Relaxed surfaces of SrSbO3 (P21/c)

Miller indices refer to the conventional cell with roughly a = 5.9 Å, b = 6.1 Å, c = 10.3 Å, beta = 124.9°. A slab's termination, or an adsorbate's site, needn't be the most stable one. Unless it was free, the lattice is the bulk crystal's, which may come from another functional.

A (10-1) slab (24 O, 8 Sb and 8 Sr atoms), relaxed in r2SCAN with the first 18 atoms held:
40
Lattice="5.9225 0 0 0 8.2844 0 0 0 26.7768" pbc="T T F"
O 4.293 0.389 10.815
O 5.763 6.345 11.434
Sb 0 0 11.93
Sr 2.721 2.07 11.873
Sb 0 4.142 11.93
Sr 3.202 6.214 11.987
O 0.159 1.939 12.426
O 1.629 7.896 13.044
O 1.802 4.502 13.243
O 4.764 7.935 13.534
O 4.591 4.542 13.732
O 3.121 2.214 14.351
Sb 2.961 0.01 14.847
Sb 2.961 4.153 14.847
Sr 0.24 6.223 14.79
Sr 5.682 2.082 14.904
O 2.802 6.092 15.343
O 1.332 3.764 15.961
O 5.14 4.446 8.15
O 5.277 8.194 8.07
Sr 0.34 2.074 8.628
Sb 3.568 0.109 8.901
O 3.752 2.236 8.905
Sr 0.629 6.341 8.969
Sb 3.567 4.217 9.141
O 1.689 4.017 9.194
O 3.256 6.179 9.459
O 1.205 0.383 10.451
O 4.02 3.999 11.057
O 1.059 0.154 15.72
O 4.166 3.77 16.325
O 0.294 6.258 17.317
O 4.65 0.136 17.583
Sb 0.606 8.22 17.636
Sr 3.59 6.096 17.807
O 0.791 1.917 17.871
Sb 0.607 4.043 17.876
Sr 3.301 2.079 18.148
O 2.179 7.991 18.627
O 2.316 4.243 18.707

A (10-1) slab (24 O, 8 Sb and 8 Sr atoms), relaxed in r2SCAN with the first 28 atoms held:
40
Lattice="5.9225 0 0 0 8.2844 0 0 0 26.7768" pbc="T T F"
O 5.277 8.194 6.82
O 5.14 4.446 6.9
Sr 0.34 2.074 7.378
Sb 3.568 0.109 7.651
O 3.752 2.236 7.655
Sr 0.629 6.341 7.719
O 1.689 4.017 7.944
Sb 3.567 4.217 7.891
O 3.256 6.179 8.209
O 1.205 0.383 9.201
O 4.293 0.389 9.565
O 4.02 3.999 9.807
O 5.763 6.345 10.184
Sr 2.721 2.07 10.623
Sb 0 0 10.68
Sb 0 4.142 10.68
Sr 3.202 6.214 10.737
O 0.159 1.939 11.176
O 1.629 7.896 11.794
O 1.802 4.502 11.993
O 4.764 7.935 12.284
O 4.591 4.542 12.482
O 3.121 2.214 13.101
Sr 0.24 6.223 13.54
Sb 2.961 0.01 13.597
Sb 2.961 4.153 13.597
Sr 5.682 2.082 13.654
O 2.802 6.092 14.093
O 1.043 0.132 14.451
O 1.178 3.966 14.613
O 4.096 3.742 15.104
O 0.248 6.305 16.075
O 0.85 1.968 16.439
Sb 0.598 8.263 16.377
O 4.653 0.197 16.482
Sb 0.564 4.095 16.569
Sr 3.561 6.158 16.576
Sr 3.282 2.127 16.962
O 2.267 4.299 17.417
O 2.143 8.044 17.41

A (10-1) slab with OH added as an adsorbate (1 H, 25 O, 8 Sb and 8 Sr atoms, net moment 0.3 μB), relaxed in r2SCAN with the first 28 atoms held:
42
Lattice="5.9225 0 0 0 8.2844 0 0 0 26.7768" pbc="T T F"
O 5.277 8.194 6.82
O 5.14 4.446 6.9
Sr 0.34 2.074 7.378
Sb 3.568 0.109 7.651
O 3.752 2.236 7.655
Sr 0.629 6.341 7.719
O 1.689 4.017 7.944
Sb 3.567 4.217 7.891
O 3.256 6.179 8.209
O 1.205 0.383 9.201
O 4.293 0.389 9.565
O 4.02 3.999 9.807
O 5.763 6.345 10.184
Sr 2.721 2.07 10.623
Sb 0 0 10.68
Sb 0 4.142 10.68
Sr 3.202 6.214 10.737
O 0.159 1.939 11.176
O 1.629 7.896 11.794
O 1.802 4.502 11.993
O 4.764 7.935 12.284
O 4.591 4.542 12.482
O 3.121 2.214 13.101
Sr 0.24 6.223 13.54
Sb 2.961 0.01 13.597
Sb 2.961 4.153 13.597
Sr 5.682 2.082 13.654
O 2.802 6.092 14.093
O 1.201 0.238 14.54
O 1.181 3.924 14.644
O 4.299 0.238 15.115
O 4.101 3.795 15.101
O 0.05 6.381 16.003
O 0.122 1.96 16.436
Sb 0.343 8.275 16.355
Sb 0.486 4.049 16.559
Sr 3.43 6.181 16.584
Sr 3.389 1.963 16.808
O 2.231 4.109 17.346
O 1.986 8.171 17.278
O 4.87 8.166 17.854
H 5.358 8.133 18.685

A (10-1) slab (24 O, 8 Sb and 8 Sr atoms), relaxed in r2SCAN with the first 28 atoms held:
40
Lattice="5.9225 0 0 0 8.2844 0 0 0 26.7768" pbc="T T F"
O 5.277 8.194 6.82
O 5.14 4.446 6.9
Sr 0.34 2.074 7.378
Sb 3.568 0.109 7.651
O 3.752 2.236 7.655
Sr 0.629 6.341 7.719
O 1.689 4.017 7.944
Sb 3.567 4.217 7.891
O 3.256 6.179 8.209
O 1.205 0.383 9.201
O 4.293 0.389 9.565
O 4.02 3.999 9.807
O 5.763 6.345 10.184
Sr 2.721 2.07 10.623
Sb 0 0 10.68
Sb 0 4.142 10.68
Sr 3.202 6.214 10.737
O 0.159 1.939 11.176
O 1.629 7.896 11.794
O 1.802 4.502 11.993
O 4.764 7.935 12.284
O 4.591 4.542 12.482
O 3.121 2.214 13.101
Sr 0.24 6.223 13.54
Sb 2.961 0.01 13.597
Sb 2.961 4.153 13.597
Sr 5.682 2.082 13.654
O 2.802 6.092 14.093
O 1.262 0.206 14.577
O 1.247 3.896 14.622
O 4.249 0.26 14.972
O 4.173 3.836 15.051
O 0.333 6.22 16.07
O 0.331 2.034 16.512
Sr 3.633 6.131 16.487
Sb 0.639 4.114 16.588
Sb 0.648 8.248 16.591
Sr 3.59 2.069 16.733
O 2.44 8.183 17.246
O 2.407 4.173 17.323

A (10-1) slab (24 O, 8 Sb and 8 Sr atoms), relaxed in HSE06+D4 with the first 28 atoms held:
40
Lattice="5.9225 0 0 0 8.2844 0 0 0 26.7768" pbc="T T F"
O 5.277 8.194 6.82
O 5.14 4.446 6.9
Sr 0.34 2.074 7.378
Sb 3.568 0.109 7.651
O 3.752 2.236 7.655
Sr 0.629 6.341 7.719
O 1.689 4.017 7.944
Sb 3.567 4.217 7.891
O 3.256 6.179 8.209
O 1.205 0.383 9.201
O 4.293 0.389 9.565
O 4.02 3.999 9.807
O 5.763 6.345 10.184
Sr 2.721 2.07 10.623
Sb 0 0 10.68
Sb 0 4.142 10.68
Sr 3.202 6.214 10.737
O 0.159 1.939 11.176
O 1.629 7.896 11.794
O 1.802 4.502 11.993
O 4.764 7.935 12.284
O 4.591 4.542 12.482
O 3.121 2.214 13.101
Sr 0.24 6.223 13.54
Sb 2.961 0.01 13.597
Sb 2.961 4.153 13.597
Sr 5.682 2.082 13.654
O 2.802 6.092 14.093
O 1.044 0.136 14.428
O 1.18 3.969 14.591
O 4.093 3.733 15.089
O 0.215 6.322 16.041
Sb 0.582 8.265 16.335
O 0.845 1.971 16.393
O 4.65 0.219 16.454
Sb 0.565 4.084 16.526
Sr 3.557 6.168 16.558
Sr 3.264 2.128 16.912
O 2.262 4.3 17.367
O 2.12 8.044 17.361

A (10-1) slab with OH added as an adsorbate (1 H, 25 O, 8 Sb and 8 Sr atoms, net moment 1 μB), relaxed in HSE06+D4 with the first 28 atoms held:
42
Lattice="5.9225 0 0 0 8.2844 0 0 0 26.7768" pbc="T T F"
O 5.277 8.194 6.82
O 5.14 4.446 6.9
Sr 0.34 2.074 7.378
Sb 3.568 0.109 7.651
O 3.752 2.236 7.655
Sr 0.629 6.341 7.719
O 1.689 4.017 7.944
Sb 3.567 4.217 7.891
O 3.256 6.179 8.209
O 1.205 0.383 9.201
O 4.293 0.389 9.565
O 4.02 3.999 9.807
O 5.763 6.345 10.184
Sr 2.721 2.07 10.623
Sb 0 0 10.68
Sb 0 4.142 10.68
Sr 3.202 6.214 10.737
O 0.159 1.939 11.176
O 1.629 7.896 11.794
O 1.802 4.502 11.993
O 4.764 7.935 12.284
O 4.591 4.542 12.482
O 3.121 2.214 13.101
Sr 0.24 6.223 13.54
Sb 2.961 0.01 13.597
Sb 2.961 4.153 13.597
Sr 5.682 2.082 13.654
O 2.802 6.092 14.093
O 1.19 0.238 14.522
O 1.18 3.924 14.627
O 4.263 0.263 15.116
O 4.091 3.793 15.096
O 0.018 6.411 15.975
Sb 0.347 8.279 16.326
O 0.126 1.949 16.393
Sb 0.489 4.03 16.521
Sr 3.43 6.182 16.558
Sr 3.393 1.964 16.782
O 1.981 8.171 17.244
O 2.222 4.096 17.312
O 4.89 8.19 17.822
H 5.373 8.153 18.651
